Relaxed structures from a DFT study of these cases:
- solid Ga(NMe3)H3; molecular crystal
- gaseous Ga(NMe3)H3

They can include metastable forms, forms that only their symmetry keeps from distorting, and reference structures, such as a clean host or a free molecule. Many lattices were held, and may come from another functional.

The crystal (GaC3H12N), relaxed in rev-vdW-DF2 with the lattice free:
{"group": "R3", "cell": {"a": 9.097, "c": 6.575}, "sites": [["C", "9b", 0.0629, 0.1752, 0.1983], ["Ga", "3a", 0, 0, 0.8031], ["H", "9b", 0.0013, 0.8305, 0.7552], ["H", "9b", 0.063, 0.1773, 0.3665], ["H", "9b", 0.0647, 0.8069, 0.1436], ["H", "9b", 0.1118, 0.4248, 0.8079], ["N", "3a", 0, 0, 0.1237]]}

A free molecule (3 C, 1 Ga, 12 H and 1 N atoms), relaxed in rev-vdW-DF2:
17
pbc="F F F"
H 1.798 -0.304 -1.319
H 1.411 -1.581 -0.112
H 0.382 -1.388 -1.559
H 0.27 1.649 -1.507
H -1.101 0.508 -1.742
H -1.169 1.718 -0.43
H 1.703 1.381 0.507
H 0.222 1.458 1.526
H 1.319 0.055 1.661
H -2.207 0.145 1.589
H -0.549 -1.974 1.793
H -2.104 -1.684 -0.393
C 0.982 -0.852 -0.812
C -0.506 1.05 -0.995
C 0.89 0.789 0.967
N 0.111 0.08 -0.068
Ga -1.452 -1.05 0.893
